Relaxed structures: ZnSe0.6875Te0.3125/Hg0.0625Zn0.9375S0.4375Se0.375Te0.1875 on ZnSe(001)

Each layer is strained to the substrate's lattice, and an alloy is one quasirandom cell.

Bulk Hg0.0625Zn0.9375S0.4375Se0.375Te0.1875, strained in its (001) plane (1 Hg, 7 S, 6 Se, 3 Te and 15 Zn atoms), relaxed in r2SCAN+rVV10:
32
Lattice="7.9861 0 0 0 7.9861 0 0 0 11.2329" pbc="T T T"
Hg 4.026 4.008 0.457
Zn 7.9 3.904 0.558
Zn 3.934 0.013 0.697
Zn 0.053 0.062 0.773
S 2.022 0.023 2.076
Se 5.964 0.017 2.075
Te 1.915 3.975 2.188
Se 6.062 3.961 2.17
Zn 6.01 6.02 3.488
Zn 2.013 6.189 3.533
Zn 2.076 1.8 3.593
Zn 5.933 1.944 3.567
Se 0.003 1.912 4.922
S 4.005 1.894 4.923
Se 0.004 6.096 4.927
Se 4.015 6.057 4.923
Zn 3.977 3.905 6.121
Zn 0.012 4.005 6.17
Zn 4.007 0.049 6.417
Zn 7.969 0.02 6.468
S 1.995 0.029 7.715
S 5.986 0.024 7.722
Te 2.012 3.985 7.777
Te 5.973 3.977 7.767
Zn 1.972 1.827 9.216
Zn 6.013 1.807 9.217
Zn 2.03 6.182 9.156
Zn 5.954 6.183 9.155
S 3.993 1.791 10.43
S 3.993 6.214 10.43
S 7.979 1.903 10.542
Se 7.979 6.057 10.555

A superlattice of the two layers (2 Hg, 9 S, 29 Se, 10 Te and 46 Zn atoms), relaxed in r2SCAN:
96
Lattice="7.9861 0 0 0 7.9861 0 0 0 34.672" pbc="T T T"
Zn 3.953 0.053 0.725
Zn 3.981 3.933 0.782
Zn 0.025 3.979 0.848
Zn 0.069 7.983 0.827
Se 2.036 0.003 2.24
Se 5.977 3.986 2.25
Te 5.972 0.001 2.312
Se 2.021 3.987 2.265
Zn 2.01 1.978 3.672
Zn 2.026 6.008 3.672
Zn 5.987 2.099 3.795
Zn 5.96 5.884 3.794
Se 0.042 1.99 5.134
Se 0.036 5.996 5.119
Se 3.959 1.991 5.153
Se 3.954 5.991 5.191
Zn 0.094 3.999 6.505
Zn 3.978 0.022 6.622
Zn 3.899 3.968 6.559
Zn 0.002 7.981 6.577
Se 1.972 0.021 8.046
Se 6.001 0.029 8.034
Se 1.976 3.968 8.031
Te 6.006 3.971 8.046
Zn 1.994 5.969 9.407
Zn 1.916 2.017 9.507
Zn 5.972 6.09 9.515
Zn 6.072 1.907 9.62
Se 0.036 2.024 11.084
Te 3.956 1.994 11.114
Te 0.026 5.967 11.079
Te 3.949 5.965 11.109
Zn 0.121 0.091 12.54
Zn 7.965 3.911 12.682
Zn 3.847 7.969 12.714
Zn 4.002 3.977 12.792
Te 6.034 0.015 14.077
Se 1.924 0.009 14.174
Se 1.958 3.969 14.166
Se 6.015 3.972 14.196
Zn 1.962 1.993 15.615
Zn 1.928 5.977 15.582
Zn 6.057 5.957 15.638
Zn 6.017 2.023 15.681
Se 3.978 6.13 16.922
Se 3.973 1.872 16.983
Se 0.009 1.984 17.114
Se 0.009 5.981 17.128
Hg 4.017 4.03 18.462
Zn 7.902 3.97 18.524
Zn 3.924 7.973 18.547
Zn 0.058 0.003 18.578
S 2.011 0.011 19.937
Se 5.97 0.002 19.923
Se 6.067 3.973 20.127
Te 1.9 3.992 20.16
Zn 6.003 6.048 21.413
Zn 2.068 1.78 21.487
Zn 5.952 1.914 21.462
Zn 2.005 6.22 21.46
Se 0.006 1.896 22.838
S 4.01 1.889 22.815
Se 4.009 6.08 22.846
Se 7.983 6.111 22.854
Zn 3.98 3.907 24.016
Zn 0.011 4.001 24.076
Zn 4.007 0.07 24.342
Zn 7.97 0.021 24.407
S 1.999 0.036 25.642
S 5.983 0.029 25.643
Te 2.015 3.985 25.687
Te 5.971 3.978 25.678
Zn 1.977 1.833 27.143
Zn 6.011 1.809 27.137
Zn 2.035 6.183 27.075
Zn 5.952 6.186 27.071
S 3.999 1.78 28.362
S 3.998 6.231 28.356
S 7.977 1.894 28.462
Se 7.978 6.073 28.472
Hg 4.06 4.014 29.586
Zn 7.898 3.908 29.676
Zn 3.948 0.015 29.891
Zn 0.057 0.065 29.953
S 2.025 0.024 31.276
Se 5.975 0.018 31.287
Te 1.921 3.972 31.274
Se 6.078 3.964 31.305
Zn 2.074 1.858 32.739
Zn 5.934 1.982 32.743
Zn 6.019 5.99 32.672
Zn 2 6.133 32.671
Se 0.019 1.975 34.098
S 3.993 1.993 34.086
Se 0.022 5.996 34.103
Se 3.999 5.984 34.066
